Relaxed structures: Pnma CaSnO3(001) on F-43m SiGe(110)

1 cell of CaSnO3(001) on 2 of SiGe(110), with [100] along [001]; the film is strained by −0.8% and −2.7% in the plane and +1.6% along its normal. The learned potential PET-MAD placed the film on the substrate, for up to three pairs of terminations. DFT then relaxed up to 6 Å on each side of the interface, with the rest of the substrate held and the rest of the film rigid, and the same atoms of each slab alone.

The interface (14 Ca, 24 Ge, 4 H, 42 O, 24 Si and 14 Sn atoms), relaxed in r2SCAN+rVV10:
122
Lattice="0 5.5305 0 -7.8213 0 0 0 0 56" pbc="T T F"
H -5.859 3.64 6.527
H -1.949 3.64 6.527
H -7.807 0.519 6.557
H -3.897 0.519 6.557
Si -7.814 1.399 7.764
Si -3.903 1.399 7.764
Ge -5.858 2.748 7.779
Ge -1.948 2.748 7.779
Ge -7.814 0.002 9.699
Ge -3.903 0.002 9.699
Si -5.86 4.153 9.698
Si -1.95 4.153 9.698
Si -7.819 1.384 11.652
Si -3.908 1.384 11.652
Ge -5.862 2.767 11.654
Ge -1.952 2.767 11.654
Ge -3.911 0 13.608
Ge 0 0 13.608
Si -5.866 4.148 13.608
Si -1.955 4.148 13.608
Si -3.911 1.383 15.563
Si 0 1.383 15.563
Ge -5.866 2.765 15.563
Ge -1.955 2.765 15.563
Ge -3.911 0 17.518
Ge 0 0 17.518
Si -5.866 4.148 17.518
Si -1.955 4.148 17.518
Si -3.911 1.383 19.474
Si 0 1.383 19.474
Ge -5.866 2.765 19.474
Ge -1.955 2.765 19.474
Ge -3.911 0 21.429
Ge 0 0 21.429
Si -5.866 4.148 21.429
Si -1.955 4.148 21.429
Si -3.911 1.383 23.384
Si 0 1.383 23.384
Ge -5.866 2.765 23.384
Ge -1.955 2.765 23.384
Si -5.862 4.174 25.321
Ge -3.881 5.522 25.339
Ge -0.017 5.524 25.342
Si -1.946 4.117 25.359
Ge -5.858 2.718 27.2
Si -7.816 1.38 27.293
Si -3.887 1.413 27.27
Ge -1.927 2.813 27.38
Si -5.942 4.014 29.151
Ge -4.018 5.507 29.172
Ge -7.672 0.076 29.277
Si -1.922 4.311 29.308
O -6.057 3.199 30.6
O -2.007 3.48 30.717
O -4.345 0.859 30.823
Sn -6.222 1.228 31.571
Sn -2.077 1.222 31.613
Ca -4.088 3.847 31.948
Ca -0.11 3.945 31.926
O -0.177 1.636 32.411
O -5.844 5.159 32.859
O -2.601 5.248 33.044
O -5.567 2.425 33.245
O -2.658 2.435 33.311
O -0.231 3.844 34.121
Ca -4.137 1.024 34.44
Sn -6.081 3.988 34.564
Sn -2.21 3.999 34.584
Ca -0.252 1.479 34.672
O -4.162 4.2 35.144
O -6.497 0.133 35.666
O -1.754 0.102 35.723
O -6.52 2.876 36.241
O -1.77 2.877 36.242
O -4.143 1.415 36.773
Ca -0.234 4.243 37.298
Sn -6.099 1.216 37.355
Sn -2.188 1.215 37.355
Ca -4.139 3.718 37.412
O -0.233 1.016 37.933
O -5.681 5.084 38.466
O -2.609 5.087 38.469
O -5.68 2.32 39.04
O -2.605 2.32 39.041
O -0.233 3.784 39.574
Ca -4.139 0.953 40.097
Ca -0.234 1.478 40.209
Sn -6.099 3.98 40.154
Sn -2.187 3.981 40.155
O -4.143 4.178 40.734
O -6.516 0.113 41.265
O -1.77 0.113 41.266
O -6.52 2.876 41.84
O -1.77 2.877 41.841
O -4.143 1.415 42.372
Ca -0.234 4.243 42.897
Sn -6.099 1.216 42.953
Sn -2.188 1.215 42.953
Ca -4.139 3.718 43.01
O -0.233 1.016 43.532
O -5.681 5.084 44.065
O -2.609 5.087 44.068
O -5.668 2.351 44.627
O -2.62 2.353 44.627
O -0.233 3.796 45.187
Ca -4.143 0.99 45.717
Ca -0.231 1.52 45.733
Sn -6.1 3.99 45.774
Sn -2.186 3.991 45.776
O -4.143 4.223 46.377
O -6.43 0.243 46.683
O -1.857 0.246 46.683
O -6.476 2.874 47.481
O -1.813 2.878 47.485
O -4.143 1.567 48.396
Sn -6.184 1.09 48.488
Sn -2.099 1.091 48.488
Ca -4.139 3.916 48.663
Ca -0.23 3.883 48.988
O -0.23 1.542 49.265
O -6.014 4.934 49.463
O -2.265 4.937 49.465

The strained slab of Pnma CaSnO3(001) alone (14 Ca, 42 O and 14 Sn atoms), relaxed in r2SCAN+rVV10:
70
Lattice="0 5.5305 0 -7.8213 0 0 0 0 32" pbc="T T F"
O -6.149 3.006 6.694
O -2.073 3.008 6.696
O -4.111 0.891 6.913
Ca -4.111 4.06 7.174
Ca -0.199 4.034 7.487
Sn -5.983 1.33 7.673
Sn -2.24 1.331 7.673
O -0.201 0.858 7.772
O -5.693 5.081 8.676
O -2.533 5.082 8.677
O -5.733 2.184 9.469
O -2.491 2.184 9.47
O -0.202 3.729 9.779
Ca -4.112 0.898 10.414
Ca -0.201 1.433 10.445
Sn -6.067 3.962 10.382
Sn -2.158 3.963 10.381
O -4.112 4.164 10.965
O -6.499 0.071 11.525
O -1.725 0.071 11.527
O -6.489 2.866 12.088
O -1.739 2.868 12.089
O -4.112 1.406 12.62
Ca -0.203 4.234 13.145
Sn -6.067 1.206 13.201
Sn -2.157 1.206 13.201
Ca -4.107 3.709 13.258
O -0.201 1.006 13.78
O -5.65 5.075 14.313
O -2.578 5.077 14.316
O -5.649 2.311 14.887
O -2.574 2.311 14.888
O -0.201 3.775 15.42
Ca -4.108 0.943 15.944
Sn -6.068 3.971 16
Sn -2.156 3.971 16.002
Ca -0.203 1.468 16.056
O -4.112 4.169 16.581
O -6.485 0.103 17.112
O -1.739 0.104 17.112
O -6.489 2.866 17.686
O -1.739 2.868 17.688
O -4.112 1.406 18.219
Ca -0.203 4.234 18.743
Sn -6.067 1.206 18.8
Sn -2.157 1.206 18.8
Ca -4.107 3.709 18.857
O -0.201 1.006 19.378
O -5.65 5.075 19.912
O -2.578 5.077 19.915
O -5.637 2.342 20.474
O -2.589 2.344 20.473
O -0.202 3.786 21.033
Ca -4.112 0.981 21.564
Ca -0.2 1.51 21.58
Sn -6.068 3.981 21.62
Sn -2.155 3.982 21.622
O -4.112 4.214 22.224
O -6.399 0.234 22.53
O -1.826 0.236 22.529
O -6.445 2.864 23.327
O -1.782 2.868 23.332
O -4.111 1.558 24.243
Sn -6.153 1.081 24.334
Sn -2.067 1.082 24.335
Ca -4.107 3.907 24.51
Ca -0.199 3.873 24.834
O -0.199 1.533 25.112
O -5.983 4.925 25.31
O -2.234 4.927 25.312
